Relaxed crystal structures

Mg3Ga (Pm-3m), relaxed in r2SCAN:
{"group": "Pm-3m", "cell": {"a": 4.316}, "sites": [["Mg", "3c", 0, 0.5, 0.5], ["Ga", "1a", 0, 0, 0]]}

Ga3Al (Pm-3m), relaxed in r2SCAN:
{"group": "Pm-3m", "cell": {"a": 4.096}, "sites": [["Ga", "3c", 0, 0.5, 0.5], ["Al", "1a", 0, 0, 0]]}

Ga (Fm-3m), relaxed in r2SCAN:
{"group": "Fm-3m", "cell": {"a": 4.157}, "sites": [["Ga", "4a", 0, 0, 0]]}

MgPb3 (Pm-3m), relaxed in r2SCAN:
{"group": "Pm-3m", "cell": {"a": 4.869}, "sites": [["Pb", "3c", 0, 0.5, 0.5], ["Mg", "1a", 0, 0, 0]]}

HgPb3 (Pm-3m), relaxed in r2SCAN:
{"group": "Pm-3m", "cell": {"a": 4.903}, "sites": [["Pb", "3c", 0, 0.5, 0.5], ["Hg", "1a", 0, 0, 0]]}

CdPb3 (Pm-3m), relaxed in r2SCAN:
{"group": "Pm-3m", "cell": {"a": 4.895}, "sites": [["Pb", "3c", 0, 0.5, 0.5], ["Cd", "1a", 0, 0, 0]]}

MgPb3 (Pm-3m), relaxed in PBEsol:
{"group": "Pm-3m", "cell": {"a": 4.816}, "sites": [["Pb", "3c", 0, 0.5, 0.5], ["Mg", "1a", 0, 0, 0]]}

HfAl3 (Pm-3m), relaxed in r2SCAN:
{"group": "Pm-3m", "cell": {"a": 4.066}, "sites": [["Al", "3c", 0, 0.5, 0.5], ["Hf", "1a", 0, 0, 0]]}

Zn3Al (Pm-3m), relaxed in r2SCAN:
{"group": "Pm-3m", "cell": {"a": 3.903}, "sites": [["Zn", "3c", 0, 0.5, 0.5], ["Al", "1a", 0, 0, 0]]}

Hg3In (Pm-3m), relaxed in PBEsol:
{"group": "Pm-3m", "cell": {"a": 4.575}, "sites": [["Hg", "3c", 0, 0.5, 0.5], ["In", "1a", 0, 0, 0]]}

Hg3Sn (Pm-3m), relaxed in PBEsol:
{"group": "Pm-3m", "cell": {"a": 4.558}, "sites": [["Hg", "3c", 0, 0.5, 0.5], ["Sn", "1a", 0, 0, 0]]}

HgIn3 (Pm-3m), relaxed in PBEsol:
{"group": "Pm-3m", "cell": {"a": 4.624}, "sites": [["In", "3c", 0, 0.5, 0.5], ["Hg", "1a", 0, 0, 0]]}

Cd3In (Pm-3m), relaxed in r2SCAN:
{"group": "Pm-3m", "cell": {"a": 4.502}, "sites": [["Cd", "3c", 0, 0.5, 0.5], ["In", "1a", 0, 0, 0]]}
